Relaxed structures from a DFT study of N on O's site next to interstitial H in Al2O3 (R-3c)

They can include metastable forms, forms that only their symmetry keeps from distorting, and reference structures, such as a clean host or a free molecule. Many lattices were held, and may come from another functional. Learned potentials proposed many of the starting structures, and made any amorphous part.

A supercell with the defect (76 Al, 1 H, 1 N and 113 O atoms, charge +1, net moment 1 μB), relaxed in HSE06:
191
Lattice="4.7596 10.9917 -4.3321 7.1393 -9.6178 -4.3321 -11.8989 -1.374 -4.3321" pbc="T T T"
Al -0.002 0.01 -11.067
Al 0 -2.729 -10.588
H -2.635 -2.191 -10.562
Al -2.375 1.38 -10.589
Al 2.382 1.376 -10.589
O -3.11 -5.34 -9.768
O -0.995 -4.075 -9.755
N -3.119 -2.671 -9.79
O 4.026 -1.264 -9.753
O 6.214 -0.002 -9.756
O -0.921 4.125 -9.752
O -3.107 5.384 -9.751
O 1.639 -2.859 -9.748
O -0.721 -1.247 -9.723
O -3.286 0.003 -9.722
O 1.464 0.003 -9.745
O -0.725 1.267 -9.742
O 4.032 1.262 -9.749
O -3.105 2.861 -9.746
O 1.65 2.863 -9.749
Al 7.135 -1.382 -8.952
Al -4.763 -5.491 -8.912
Al -0.004 -5.503 -8.895
Al 2.381 -1.378 -8.905
Al -4.751 2.743 -8.905
Al 4.762 2.748 -8.907
Al -0.001 2.759 -8.904
Al -2.381 6.87 -8.911
Al -2.309 -1.263 -8.749
Al 9.513 0.017 -8.476
Al -4.759 -8.24 -8.422
Al -2.349 -4.128 -8.359
Al 2.37 -4.126 -8.429
Al -4.76 0.005 -8.417
Al 0.043 0.024 -8.415
Al 4.749 0.004 -8.436
Al -2.383 4.124 -8.424
Al 2.382 4.118 -8.422
Al -4.764 8.244 -8.422
O -3.839 -9.614 -7.578
O -6.408 -8.355 -7.58
O -1.652 -8.355 -7.581
O 0.724 -6.757 -7.582
O -4.024 -6.742 -7.592
O -6.208 -5.488 -7.586
O -1.454 -5.502 -7.579
O 3.293 -5.497 -7.584
O -4.018 -4.202 -7.607
O 0.712 -4.231 -7.592
O 5.48 -4.239 -7.588
O -6.404 -2.635 -7.587
O 3.094 -2.642 -7.586
O 7.858 -2.648 -7.605
O 0.926 -1.368 -7.572
O 5.657 -1.393 -7.605
O 10.395 -1.38 -7.574
O -6.407 -0.116 -7.584
O 3.109 -0.113 -7.581
O 7.857 -0.113 -7.603
O -4.024 1.487 -7.576
O 0.741 1.499 -7.577
O 5.492 1.477 -7.582
O 10.243 1.476 -7.578
O -6.214 2.74 -7.586
O 3.307 2.746 -7.583
O 8.067 2.744 -7.577
O -1.455 2.756 -7.578
O -4.038 4.012 -7.582
O 0.73 4.014 -7.584
O 5.494 4.005 -7.583
O -6.435 5.608 -7.576
O -1.656 5.608 -7.587
O 3.11 5.605 -7.583
O -3.846 6.869 -7.583
O 0.922 6.867 -7.583
O -6.43 8.128 -7.578
O -1.655 8.13 -7.586
O -4.036 9.729 -7.582
O -1.643 -2.622 -7.541
O -3.821 -1.346 -7.546
O -1.61 -0.08 -7.533
Al 9.52 -2.863 -6.842
Al -7.137 -6.866 -6.741
Al -2.382 -6.877 -6.732
Al 2.376 -6.87 -6.738
Al 4.723 -2.774 -6.746
Al -4.76 -2.736 -6.733
Al 0.015 -2.743 -6.72
Al -7.137 1.369 -6.742
Al -2.378 1.398 -6.718
Al 2.389 1.376 -6.735
Al 7.141 1.375 -6.74
Al -4.768 5.498 -6.743
Al -0.004 5.495 -6.75
Al 4.762 5.489 -6.748
Al -2.384 9.615 -6.747
Al 2.376 -9.614 -6.261
Al -4.761 -5.494 -6.258
Al 4.757 -5.503 -6.258
Al -7.142 -1.374 -6.255
Al 2.379 -1.367 -6.254
Al 7.024 -1.405 -6.336
Al -9.522 2.717 -6.26
Al 0.003 2.75 -6.256
Al 4.765 2.741 -6.262
Al -4.766 2.75 -6.259
Al -2.39 6.866 -6.266
Al 2.381 6.862 -6.266
Al 7.143 6.868 -6.259
Al 0.004 -5.498 -6.247
Al -2.376 -1.371 -6.181
O 4.032 -9.727 -5.421
O 1.651 -8.133 -5.415
O 6.411 -8.133 -5.412
O -0.923 -6.87 -5.414
O 3.836 -6.871 -5.413
O -3.107 -5.603 -5.425
O 1.651 -5.607 -5.415
O 6.413 -5.606 -5.417
O -5.485 -4.008 -5.423
O -0.725 -4.012 -5.412
O 4.026 -4.015 -5.418
O -3.303 -2.751 -5.402
O 6.205 -2.759 -5.43
O -8.063 -2.748 -5.416
O 1.46 -2.748 -5.414
O -10.25 -1.488 -5.409
O -5.489 -1.484 -5.415
O -0.72 -1.482 -5.391
O 4.031 -1.49 -5.419
O -7.87 0.115 -5.415
O -3.107 0.121 -5.396
O 1.653 0.114 -5.41
O 6.416 0.097 -5.425
O -10.444 1.374 -5.409
O -5.688 1.378 -5.416
O -0.921 1.386 -5.402
O 3.843 1.371 -5.415
O -7.878 2.648 -5.417
O -3.117 2.641 -5.412
O 1.654 2.633 -5.416
O 6.419 2.626 -5.415
O -5.511 4.239 -5.422
O -0.732 4.232 -5.416
O 4.038 4.226 -5.424
O -3.314 5.494 -5.419
O 1.459 5.491 -5.416
O 6.22 5.492 -5.415
O -0.735 6.751 -5.429
O 4.027 6.755 -5.411
O 1.649 8.354 -5.43
O 6.411 8.352 -5.412
O 3.835 9.611 -5.415
Al 4.761 -8.239 -4.572
Al -2.377 -4.128 -4.57
Al 2.379 -4.125 -4.571
Al -9.52 -0.004 -4.569
Al -4.767 0.005 -4.57
Al 0.005 0.01 -4.563
Al 4.757 -0.003 -4.569
Al -2.39 4.123 -4.574
Al 2.385 4.106 -4.589
Al 4.765 8.239 -4.584
Al 2.383 -6.872 -4.091
Al -4.763 -2.751 -4.089
Al 0.006 -2.747 -4.08
Al 4.755 -2.747 -4.091
Al -7.142 1.372 -4.09
Al -2.382 1.377 -4.079
Al 2.381 1.367 -4.088
Al -0.014 5.476 -4.11
Al 4.781 5.482 -4.113
O 3.111 -5.385 -3.25
O -4.034 -1.262 -3.251
O -6.22 0 -3.252
O 3.13 5.34 -3.275
O 0.924 -4.125 -3.246
O -1.649 -2.864 -3.25
O 3.108 -2.861 -3.249
O 0.732 -1.262 -3.24
O -1.456 0.002 -3.244
O 3.305 -0.003 -3.248
O -4.035 1.264 -3.246
O 0.731 1.263 -3.243
O 3.109 2.848 -3.247
O -1.656 2.861 -3.244
O 0.926 4.122 -3.245
Al -2.381 -1.376 -2.428
Al 2.382 -1.375 -2.404
Al -0.005 2.746 -2.406
Al 0.002 -0.001 -1.921
